Relaxed structures from a DFT study of these cases:
- an O vacancy with added 2 H near the interface of amorphous Al2O3 on amorphous In3GaZn2O8
- an O vacancy near the interface of amorphous Al2O3 on amorphous In3GaZn2O8

They can include metastable forms and reference structures, such as a clean host or a free molecule. Learned potentials proposed many of the starting structures, and made any amorphous part.

A periodic cell (Al52Ga10H2In30O157Zn20, charge +4), relaxed in r2SCAN:
271
Lattice="11 0 0 0 11 0 0 0 26.1985" pbc="T T T"
O 0.307 10.071 0.234
O 7.535 9.492 0.274
In 8.254 3.51 0.389
In 2.572 3.789 0.628
O 5.558 7.178 0.611
Zn 6.859 0.249 0.724
Zn 3.587 0.356 0.764
O 9.253 5.163 1.014
Ga 5.759 5.302 1.013
O 6.006 3.242 1.133
In 3.491 7.48 1.088
In 9.393 9.103 1.071
O 1.335 7.753 1.174
O 3.886 5.238 1.417
In 0.103 6.057 1.386
Zn 0.07 2.503 1.578
O 9.217 2.218 1.704
O 3.296 9.692 1.744
O 3.328 2.058 1.929
Zn 1.364 9.699 1.948
O 1.071 4.024 2.268
O 5.829 0.168 2.4
O 9.479 7.506 2.44
O 0.884 0.842 2.493
O 8.914 10.471 2.641
Zn 8.499 5.727 2.694
In 5.364 2.185 2.752
O 6.559 5.648 2.753
O 3.991 7.295 3.153
Ga 10.414 0.148 3.417
Ga 2.347 1.538 3.442
Zn 4.186 5.228 3.391
Zn 8.939 2.763 3.506
O 0.611 6.549 3.641
In 4.324 9.467 3.563
O 0.318 9.496 3.704
O 7.217 2.041 3.877
O 9.502 4.522 4.022
In 7.286 10.768 4
Ga 10.278 7.783 4.13
O 6.229 8.967 4.135
O 4.715 3.534 4.234
Zn 2.355 7.146 4.236
O 3.353 0.255 4.34
In 0.696 4.478 4.308
In 6.526 6.949 4.502
O 10.038 1.444 4.624
O 2.705 5.322 4.797
O 1.774 2.564 4.878
O 8.648 7.168 5.07
O 3.051 8.632 5.285
Zn 1.343 9.544 5.397
In 6.35 2.886 5.575
O 6.933 4.984 5.631
O 6.156 0.542 5.695
O 8.499 10.193 5.919
In 3.216 3.838 6.047
In 9.022 5.05 6.042
O 10.959 8.171 5.966
Zn 4.196 0.497 6.057
O 0.15 4.847 6.337
O 5.522 7.131 6.336
In 9.235 1.112 6.495
Zn 1.323 1.526 6.528
O 4.563 2.348 6.657
O 8.15 2.943 6.795
In 9.023 8.352 6.904
O 1.669 10.623 6.954
Zn 0.514 6.579 7.088
In 3.938 8.108 7.138
Zn 5.977 5.506 7.237
In 6.729 10.484 7.353
O 4.576 10.158 7.591
O 10.794 1.555 7.681
O 2.126 2.939 7.679
O 9.473 6.431 7.722
O 4.214 4.822 7.901
O 1.912 7.752 8.017
O 7.438 8.78 8.259
Ga 1.186 9.504 8.311
O 8.211 0.626 8.362
In 4.019 2.796 8.664
In 7.634 2.713 8.858
O 6.81 4.841 8.944
O 10.396 9.3 8.873
In 0.381 3.028 8.987
O 5.726 1.573 9.123
Zn 8.656 5.56 9.237
O 4.596 7.597 9.17
O 9.448 3.792 9.612
In 4.308 10.725 9.587
In 4.806 5.532 9.843
O 2.252 9.753 9.918
In 9.313 0.089 10.021
O 3.109 1.369 9.993
Zn 2.486 7.642 10.009
In 6.51 8.137 9.981
Ga 10.148 8.103 10.338
O 1.744 3.823 10.35
O 8.508 7.188 10.411
O 10.832 1.395 10.489
Zn 1.479 0.439 10.688
O 4.609 3.564 10.713
O 0.598 7.072 10.681
O 5.816 9.967 10.779
O 7.914 1.696 10.867
Zn 5.965 2.07 11.056
O 3.193 6.253 11.205
Ga 2.932 2.783 11.393
O 5.978 6.52 11.522
O 9.846 9.577 11.512
In 9.345 2.908 11.725
In 1.299 5.368 11.747
Zn 7.943 6.311 12.107
O 2.078 1.371 12.347
H 5.741 7.929 12.386
O 10.875 4.016 12.453
O 8.027 4.469 12.494
O 5.216 1.37 12.686
Zn 5.783 10.525 12.706
O 2.995 4.08 12.803
In 4.487 5.579 12.853
O 5.604 8.584 13.112
Ga 9.832 9.004 13.281
O 9.954 1.478 13.379
O 8.472 7.739 13.354
Ga 0.761 1.323 13.598
H 4.434 7.973 13.637
O 0.49 8.18 13.687
In 2.297 9.173 13.729
O 3.574 7.444 13.861
O 5.643 4.162 13.953
O 1.02 5.52 14.137
Ga 5.77 2.271 14.171
Al 10.914 4.163 14.191
Al 7.579 4.294 14.193
O 7.558 2.531 14.528
Zn 2.792 3.549 14.512
O 1.322 10.816 14.494
O 6.471 10.56 14.595
In 7.08 8.537 14.682
O 0.964 2.802 14.76
O 9.416 9.935 14.832
O 9.378 4.561 14.928
Al 0.615 6.962 15.005
In 8.973 1.095 15.215
O 7.225 5.749 15.302
O 3.067 9.314 15.647
O 5.136 1.641 15.839
O 10.081 7.238 15.834
O 3.97 5.802 15.974
Al 8.884 5.94 15.977
Al 3.622 7.609 16.035
O 5.563 7.69 15.965
Al 6.074 0.12 16.227
O 1.859 6.963 16.205
Al 9.729 8.971 16.336
Al 1.831 10.474 16.283
O 2.949 3.511 16.365
Al 5.704 5.842 16.381
O 8.026 8.522 16.647
O 10.274 2.104 16.658
Al 1.081 2.613 16.676
Al 2.316 5.25 16.709
O 7.729 0.446 16.796
O 1.987 1.12 16.815
O 0.281 9.686 16.912
Al 4.513 2.872 17.003
O 0.586 4.365 16.952
O 5.709 4.168 17.17
O 5.428 9.881 17.32
Al 9.646 3.547 17.479
O 8.802 5.127 17.513
Al 6.482 8.293 17.514
O 7.949 2.877 17.91
O 3.81 7.793 17.91
O 6.565 6.409 17.955
O 2.569 10.25 18.143
Al 7.183 4.467 18.152
Al 7.828 1.212 18.395
Al 4.086 9.451 18.396
O 4.147 2.01 18.454
O 2.473 5.343 18.454
Al 2.473 1.109 18.718
O 1.346 2.597 18.682
Al 0.79 9.629 18.674
Al 2.666 6.991 19.006
Al 1.049 4.414 19.127
O 6.384 0.587 19.184
O 10.157 3.511 19.212
O 1.28 8.021 19.174
O 6.739 8.574 19.249
O 10.102 9.124 19.249
O 9.285 0.88 19.354
O 10.961 5.784 19.433
O 0.787 0.248 19.507
Al 10.824 1.857 19.552
Al 7.147 6.841 19.709
O 7.45 4.785 19.884
Al 10.605 7.47 19.923
Al 5.008 1.558 20.001
Al 9.366 5.084 19.999
O 8.86 6.857 20.036
O 4.475 9.397 20.162
Al 6.314 10.014 20.346
Al 9.414 10.356 20.274
O 3.282 0.891 20.401
O 3.385 6.807 20.582
O 1.799 4.321 20.88
O 5.872 6.422 20.879
O 5.864 2.865 20.951
O 7.916 10.239 21.088
O 0.422 1.929 21.246
Al 6.073 4.667 21.338
Al 4.779 7.785 21.344
O 5.503 0.402 21.415
Al 0.921 0.216 21.473
O 2.013 9.832 21.523
Al 3.727 10.491 21.517
O 0.093 7.454 21.631
O 9.793 4.668 21.651
Al 2.892 5.514 21.663
O 10.373 10.435 21.723
O 6.123 8.822 21.976
Al 1.334 3.115 22.095
O 4.312 4.595 22.209
Al 6.467 1.715 22.299
Al 1.646 8.18 22.398
Al 0.063 5.786 22.55
O 3.571 8.335 22.593
O 8.132 2.304 22.677
Al 7.516 9.593 22.686
O 7.14 4.876 22.82
O 1.839 6.333 22.809
O 2.72 2.431 23.007
Al 8.764 4.094 22.979
O 0.609 4.078 23.324
O 3.915 10.934 23.311
O 0.969 0.441 23.417
Al 10.413 10.028 23.431
Al 4.097 3.417 23.514
O 8.947 8.921 23.485
O 6.993 0.108 23.578
O 5.547 2.413 23.679
O 9.791 5.894 23.807
Al 2.592 0.885 23.898
O 0.7 8.83 23.87
O 4.97 6.484 24.038
Al 8.499 1.503 24.249
Al 6.512 5.796 24.218
Al 4.098 7.944 24.215
Al 5.36 10.832 24.338
Al 9.214 7.396 24.43
O 9.794 0.334 24.581
O 9.305 3.364 24.595
O 7.514 7.142 24.842
O 5.343 9.131 24.827
Al 0.03 3.887 24.953
O 3.981 3.416 25.297
Al 0.474 0.623 25.387
O 2.776 8.062 25.353
O 6.566 4.625 25.547
O 2.291 0.62 25.573
O 7.422 1.802 25.646
Al 5.665 2.63 25.569
Al 0.986 8.422 25.626
O 5.143 0.8 25.82
O 0.432 2.363 25.839
O 10.239 7.754 25.823
Al 6.514 8.239 25.821
O 1.003 4.978 25.957

A periodic cell (Al52Ga10H2In30O157Zn20), relaxed in r2SCAN:
271
Lattice="11 0 0 0 11 0 0 0 26.1985" pbc="T T T"
O 7.543 9.489 0.231
O 0.331 10.071 0.2
In 8.213 3.542 0.405
In 2.557 3.761 0.636
O 5.528 7.168 0.578
Zn 6.945 0.259 0.792
Zn 3.598 0.357 0.777
O 9.236 5.2 0.97
Ga 5.722 5.285 1.023
O 5.972 3.209 1.128
In 3.465 7.471 1.093
In 9.4 9.122 1.065
O 1.316 7.745 1.15
O 3.851 5.234 1.403
In 0.099 6.035 1.424
Zn 0.046 2.458 1.616
O 9.182 2.26 1.687
O 3.275 9.68 1.715
O 3.288 2.063 1.894
Zn 1.343 9.724 1.958
O 1.046 4 2.271
O 5.843 0.146 2.393
O 9.449 7.513 2.395
O 0.866 0.819 2.525
O 8.866 10.552 2.539
O 6.542 5.642 2.708
Zn 8.472 5.749 2.683
In 5.325 2.148 2.777
O 3.953 7.275 3.151
Zn 4.12 5.209 3.411
Ga 10.337 0.134 3.474
Ga 2.325 1.576 3.454
Zn 8.879 2.779 3.508
In 4.293 9.479 3.548
O 0.567 6.531 3.604
O 0.244 9.476 3.63
O 7.173 2.023 3.886
O 9.456 4.549 3.992
Ga 10.201 7.763 4.108
O 6.18 8.953 4.138
In 7.279 10.739 4.081
O 3.518 0.383 4.233
O 4.693 3.541 4.2
In 0.653 4.457 4.328
Zn 2.308 7.144 4.255
In 6.431 6.917 4.508
O 10.068 1.552 4.568
O 2.652 5.318 4.816
O 1.782 2.594 4.899
O 8.548 7.169 5
O 2.937 8.736 5.181
Zn 1.177 9.529 5.388
In 6.324 2.904 5.591
O 6.863 5.011 5.626
O 8.807 10.23 5.584
O 6.284 0.547 5.845
O 10.851 8.136 5.892
Zn 4.251 0.541 5.999
In 8.958 5.042 6.04
In 3.169 3.912 6.176
O 5.24 6.998 6.244
O 0.096 4.868 6.322
In 9.212 1.12 6.44
Zn 1.252 1.593 6.552
O 4.53 2.38 6.625
O 8.142 2.985 6.75
In 8.877 8.456 6.815
O 1.339 10.663 6.9
Zn 0.378 6.605 7.078
In 3.848 8.223 7.055
Zn 5.911 5.517 7.263
O 4.369 10.282 7.535
O 10.688 1.881 7.583
O 9.351 6.49 7.651
O 2.137 2.896 7.766
In 6.488 10.822 7.786
O 1.768 7.8 7.897
O 4.202 4.742 7.99
O 7.217 8.874 8.051
O 8.355 0.626 8.342
Ga 0.972 9.525 8.273
In 4.022 2.568 8.7
O 10.198 9.251 8.823
In 7.755 2.772 8.859
O 6.826 4.847 8.911
O 5.924 1.596 8.967
In 0.395 3.069 9.093
Zn 8.66 5.598 9.219
O 4.383 7.991 9.153
O 9.458 3.859 9.712
In 4.003 10.148 9.664
Zn 2.256 7.575 9.838
In 6.47 8.107 9.842
In 4.824 5.329 9.917
O 1.891 9.693 9.921
O 3.297 1.07 9.972
In 9.327 0.086 10.092
Ga 10.076 8.094 10.334
O 1.818 3.838 10.44
O 8.446 7.183 10.409
O 10.87 1.407 10.461
O 0.465 6.963 10.613
Zn 1.571 0.575 10.709
O 4.644 3.348 10.689
O 5.832 9.961 10.742
O 7.951 1.652 10.871
Zn 5.946 1.675 10.966
O 3.127 6.331 10.999
O 5.969 6.441 11.363
O 9.835 9.547 11.526
Ga 3.043 2.996 11.609
In 9.303 2.874 11.829
In 1.272 5.399 11.811
Zn 7.921 6.251 12.097
H 6.136 8.035 12.326
O 2.174 1.546 12.355
H 3.501 9.994 12.374
O 10.873 3.958 12.477
O 5.275 1.239 12.711
O 8.03 4.456 12.672
In 4.303 6.44 12.727
Zn 5.44 10.317 12.728
O 3.149 4.452 12.86
O 5.627 8.322 13.096
Ga 9.876 8.986 13.288
O 10.063 1.419 13.368
O 8.503 7.694 13.364
Ga 0.889 1.468 13.634
In 2.466 9.405 13.658
O 0.576 8.396 13.751
O 0.836 5.672 14.004
O 3.187 7.436 14.087
Ga 5.897 2.004 14.224
Al 10.948 4.196 14.205
O 5.659 3.868 14.269
Al 7.526 4.16 14.332
O 7.688 2.37 14.529
Zn 3.755 4.172 14.611
O 6.334 10.444 14.629
O 1.34 10.956 14.572
In 7.094 8.492 14.674
O 1.018 2.915 14.782
O 9.37 9.897 14.845
Al 0.761 7.093 14.949
In 9.153 1.04 15.236
O 9.458 4.424 15.154
O 7.276 5.661 15.392
O 3.036 9.344 15.737
O 10.162 7.236 15.813
Al 3.572 7.596 15.926
O 5.23 1.537 15.954
O 4.007 5.742 15.96
Al 8.958 5.94 16.015
O 5.583 7.639 15.982
Al 6.133 0.025 16.279
O 3.031 3.491 16.347
O 1.851 6.857 16.297
Al 9.748 8.934 16.32
Al 1.806 10.509 16.265
Al 5.737 5.82 16.427
Al 1.209 2.61 16.566
O 10.396 2.041 16.705
O 8.06 8.428 16.663
O 7.809 0.359 16.797
Al 2.336 5.181 16.756
O 2.059 1.115 16.898
O 0.27 9.7 16.938
Al 4.557 2.81 17.029
O 0.649 4.308 17.051
O 5.72 4.146 17.254
Al 9.758 3.575 17.37
O 5.476 9.817 17.387
Al 6.505 8.242 17.524
O 8.877 5.162 17.598
O 8.026 2.867 17.811
O 3.821 7.737 17.891
O 6.59 6.381 17.992
Al 7.248 4.434 18.145
O 2.572 10.235 18.236
Al 7.882 1.211 18.348
Al 4.071 9.394 18.365
O 4.176 1.994 18.504
O 2.534 5.287 18.499
Al 0.813 9.615 18.684
Al 2.506 1.099 18.75
O 1.411 2.572 18.79
Al 2.674 6.957 18.986
Al 1.077 4.368 19.117
O 6.437 0.599 19.174
O 10.181 3.493 19.175
O 1.295 7.998 19.181
O 6.79 8.54 19.265
O 10.123 9.101 19.28
O 9.3 0.883 19.362
O 0.013 5.763 19.45
O 0.769 0.221 19.546
Al 10.853 1.854 19.531
Al 7.18 6.81 19.717
O 7.474 4.731 19.892
Al 9.406 5.043 19.947
Al 10.628 7.445 19.922
Al 5.04 1.53 20.014
O 8.89 6.815 20.043
O 4.502 9.364 20.148
Al 6.342 9.996 20.31
Al 9.441 10.36 20.273
O 3.298 0.872 20.447
O 3.396 6.796 20.58
O 1.796 4.322 20.916
O 5.892 6.391 20.875
O 5.886 2.83 20.978
O 7.936 10.227 21.079
O 0.405 1.919 21.266
Al 6.1 4.634 21.327
Al 4.801 7.767 21.324
O 5.532 0.362 21.4
Al 0.927 0.207 21.466
O 2.016 9.815 21.53
Al 3.742 10.45 21.513
O 9.813 4.644 21.627
O 0.107 7.437 21.634
Al 2.907 5.503 21.662
O 10.378 10.43 21.739
O 6.148 8.787 21.971
Al 1.325 3.104 22.104
O 4.327 4.572 22.198
Al 6.49 1.671 22.319
Al 1.655 8.17 22.394
Al 0.075 5.768 22.531
O 3.591 8.335 22.578
O 8.146 2.3 22.688
Al 7.52 9.588 22.672
O 7.149 4.864 22.821
O 1.855 6.324 22.815
O 2.721 2.425 23.007
Al 8.785 4.11 22.971
O 0.602 4.066 23.342
O 3.934 10.923 23.306
O 0.985 0.431 23.423
Al 10.417 10.022 23.439
Al 4.109 3.4 23.508
O 8.947 8.919 23.479
O 6.981 0.094 23.559
O 5.552 2.388 23.681
O 9.769 5.892 23.765
Al 2.611 0.876 23.888
O 0.707 8.823 23.859
O 4.963 6.465 24.003
Al 6.503 5.783 24.214
Al 4.101 7.928 24.206
Al 8.544 1.552 24.273
Al 9.204 7.389 24.42
Al 5.37 10.815 24.352
O 9.806 0.343 24.576
O 9.309 3.368 24.596
O 7.503 7.132 24.827
O 5.343 9.111 24.813
Al 0.033 3.872 24.977
O 3.977 3.404 25.285
O 2.772 8.046 25.333
Al 0.5 0.619 25.381
O 6.546 4.622 25.547
O 2.315 0.632 25.563
O 7.43 1.8 25.643
Al 5.652 2.594 25.581
Al 0.982 8.414 25.621
O 5.152 0.78 25.823
O 10.229 7.774 25.791
Al 6.512 8.232 25.821
O 0.429 2.349 25.852
O 0.998 4.973 25.962

A periodic cell (Al52Ga10H2In30O157Zn20), relaxed in r2SCAN:
271
Lattice="11 0 0 0 11 0 0 0 26.1985" pbc="T T T"
O 7.539 9.478 0.228
O 0.328 10.063 0.187
In 8.221 3.522 0.403
In 2.56 3.773 0.627
O 5.54 7.164 0.594
Zn 6.933 0.248 0.78
Zn 3.586 0.363 0.764
O 9.231 5.188 0.977
Ga 5.735 5.28 1.028
O 5.973 3.2 1.131
In 3.469 7.466 1.082
O 1.317 7.735 1.14
In 9.396 9.105 1.07
O 3.86 5.235 1.4
In 0.1 6.026 1.42
Zn 0.061 2.458 1.598
O 9.197 2.25 1.689
O 3.283 9.683 1.703
O 3.305 2.071 1.879
Zn 1.35 9.711 1.937
O 1.048 4.01 2.257
O 5.865 0.136 2.4
O 9.463 7.498 2.406
O 0.886 0.815 2.51
O 8.886 10.536 2.546
O 6.545 5.64 2.725
Zn 8.48 5.734 2.694
In 5.337 2.14 2.788
O 3.967 7.287 3.136
Ga 2.349 1.568 3.429
Zn 4.165 5.228 3.404
Ga 10.364 0.128 3.462
Zn 8.911 2.774 3.511
In 4.328 9.486 3.523
O 0.599 6.537 3.609
O 0.268 9.469 3.62
O 7.195 2.023 3.88
O 9.484 4.545 4.002
Ga 10.226 7.759 4.117
O 6.205 8.953 4.148
In 7.313 10.733 4.09
O 3.58 0.411 4.214
O 4.729 3.557 4.206
In 0.689 4.466 4.324
Zn 2.343 7.156 4.263
In 6.472 6.926 4.535
O 10.083 1.532 4.567
O 2.691 5.329 4.815
O 1.818 2.604 4.859
O 8.584 7.17 5.022
O 3 8.751 5.178
Zn 1.224 9.517 5.359
In 6.387 2.916 5.594
O 6.903 5.02 5.645
O 8.837 10.203 5.602
O 6.365 0.553 5.871
O 10.895 8.139 5.898
Zn 4.327 0.562 5.977
In 3.239 3.903 6.136
In 9.004 5.046 6.054
O 0.143 4.864 6.327
O 5.288 7.021 6.284
In 9.226 1.093 6.444
Zn 1.302 1.576 6.485
O 4.601 2.394 6.62
O 8.202 2.987 6.757
In 8.923 8.454 6.856
O 1.395 10.659 6.858
Zn 0.444 6.608 7.067
In 3.918 8.284 7.073
Zn 5.951 5.524 7.282
O 10.743 1.847 7.524
O 4.41 10.349 7.54
O 2.195 2.88 7.697
O 9.412 6.491 7.656
In 6.543 10.841 7.829
O 1.848 7.807 7.871
O 4.269 4.736 8.033
O 7.253 8.878 8.095
Ga 1.014 9.524 8.228
O 8.417 0.635 8.391
In 4.056 2.59 8.693
O 10.267 9.247 8.841
In 7.832 2.781 8.873
O 6.93 4.832 8.902
O 5.969 1.632 8.959
In 0.434 3.035 9.006
O 4.418 8.14 9.22
Zn 8.729 5.648 9.251
O 9.563 3.907 9.72
In 4.047 10.264 9.667
Zn 2.44 7.612 9.801
O 1.941 9.751 9.848
O 3.284 1.166 10.046
In 5.007 5.219 9.965
In 6.563 8.228 9.959
In 9.326 0.109 10.199
O 1.882 3.676 10.363
O 8.609 7.227 10.447
Ga 10.243 8.115 10.366
O 10.874 1.455 10.457
O 0.677 7.012 10.612
Zn 1.521 0.517 10.695
O 4.713 3.303 10.732
O 5.929 10.152 10.675
O 8.019 1.759 10.9
Zn 6.036 1.712 10.982
O 3.31 6.283 10.969
O 6.15 6.495 11.224
Ga 3.089 2.785 11.588
In 1.46 5.293 11.591
O 10.004 9.541 11.608
In 9.419 3.035 11.826
Zn 8.016 6.315 12.119
H 3.126 9.543 12.124
O 2.132 1.378 12.374
In 4.555 6.901 12.504
O 10.872 4.375 12.581
O 7.998 4.484 12.62
O 5.233 1.267 12.702
Zn 5.608 10.395 12.697
O 2.933 4.236 12.815
O 5.56 8.541 13.093
O 10.026 1.512 13.309
Ga 9.887 8.934 13.361
O 8.514 7.675 13.459
Ga 0.84 1.414 13.637
In 2.299 9.367 13.608
O 0.528 8.174 13.883
O 3.15 7.244 14.02
H 2.529 6.483 14.059
Ga 5.868 2.016 14.235
O 5.62 3.882 14.227
Al 7.489 4.191 14.281
Al 0.04 4.266 14.317
O 7.655 2.419 14.55
Zn 3.726 4.222 14.502
In 6.991 8.529 14.615
O 6.452 10.571 14.626
O 1.209 10.871 14.568
O 0.926 2.83 14.793
O 1.187 5.512 14.801
O 9.4 9.932 14.858
O 9.451 4.524 15.079
In 9.107 1.068 15.201
Al 0.646 7.116 15.303
O 7.209 5.654 15.382
O 3.024 9.323 15.607
O 3.924 5.766 15.938
O 5.204 1.554 15.958
Al 8.871 5.921 16.032
O 10.047 7.258 16.014
Al 3.593 7.635 16.037
O 5.514 7.636 15.956
Al 6.147 0.062 16.288
O 2.954 3.496 16.287
Al 1.785 10.469 16.25
Al 5.668 5.803 16.405
Al 9.632 9.009 16.387
O 1.878 7.082 16.534
Al 1.159 2.583 16.579
Al 2.187 5.206 16.596
O 7.935 8.517 16.622
O 10.328 2.016 16.718
O 7.823 0.36 16.823
O 2.028 1.086 16.862
O 0.24 9.679 16.936
Al 4.467 2.83 16.996
O 0.538 4.263 17.099
O 5.653 4.15 17.242
Al 9.711 3.537 17.425
O 5.425 9.846 17.352
Al 6.422 8.247 17.507
O 8.812 5.117 17.595
O 7.965 2.848 17.852
O 3.89 7.768 17.931
O 6.55 6.386 17.962
Al 7.181 4.413 18.142
O 2.548 10.203 18.178
Al 7.863 1.194 18.374
O 2.472 5.276 18.384
Al 4.071 9.43 18.402
O 4.136 1.991 18.48
Al 2.475 1.084 18.722
Al 0.784 9.596 18.673
O 1.367 2.541 18.756
Al 2.631 6.941 18.889
Al 1.052 4.361 19.059
O 6.405 0.578 19.177
O 10.131 3.464 19.212
O 1.273 7.998 19.203
O 6.736 8.542 19.25
O 10.081 9.087 19.251
O 9.281 0.863 19.384
O 10.977 5.746 19.437
O 0.76 0.195 19.539
Al 10.831 1.833 19.54
Al 7.142 6.808 19.69
O 7.425 4.737 19.883
Al 9.367 5.034 19.94
Al 10.6 7.43 19.909
Al 5.011 1.534 19.993
O 8.855 6.81 20.015
O 4.476 9.38 20.164
Al 6.321 9.991 20.323
Al 9.421 10.333 20.276
O 3.278 0.859 20.418
O 3.37 6.778 20.503
O 1.792 4.292 20.861
O 5.867 6.397 20.868
O 5.857 2.831 20.963
O 7.917 10.205 21.084
O 0.402 1.896 21.262
Al 6.071 4.64 21.316
Al 4.759 7.762 21.284
O 5.506 0.371 21.402
Al 0.915 0.187 21.466
O 2.015 9.807 21.538
Al 3.729 10.467 21.513
O 9.772 4.651 21.624
Al 2.883 5.495 21.596
O 0.061 7.435 21.627
O 10.37 10.401 21.733
O 6.11 8.787 21.963
Al 1.326 3.098 22.075
O 4.302 4.581 22.178
Al 6.461 1.677 22.308
Al 1.632 8.149 22.374
Al 0.044 5.758 22.515
O 3.568 8.274 22.566
O 8.124 2.286 22.675
Al 7.493 9.568 22.676
O 7.125 4.854 22.815
O 1.827 6.3 22.759
O 2.719 2.421 22.992
Al 8.756 4.087 22.96
O 0.588 4.052 23.311
O 3.917 10.907 23.308
O 0.977 0.418 23.421
Al 10.398 9.997 23.434
Al 4.095 3.415 23.499
O 8.926 8.9 23.477
O 6.966 0.083 23.559
O 5.539 2.399 23.674
O 9.772 5.877 23.78
O 0.691 8.799 23.848
Al 2.601 0.877 23.883
O 4.942 6.426 24.052
Al 6.494 5.764 24.219
Al 4.09 7.9 24.194
Al 8.522 1.53 24.259
Al 5.357 10.798 24.35
Al 9.197 7.374 24.421
O 9.79 0.325 24.561
O 9.292 3.354 24.58
O 7.495 7.117 24.823
O 5.336 9.09 24.801
Al 0.02 3.868 24.95
O 3.971 3.405 25.278
O 2.766 8.039 25.324
Al 0.486 0.612 25.364
O 2.303 0.642 25.558
O 7.423 1.788 25.64
Al 5.647 2.595 25.577
O 6.553 4.604 25.551
Al 0.975 8.403 25.612
O 5.145 0.774 25.814
O 0.405 2.342 25.831
O 10.219 7.765 25.794
Al 6.508 8.22 25.816
O 0.99 4.964 25.943
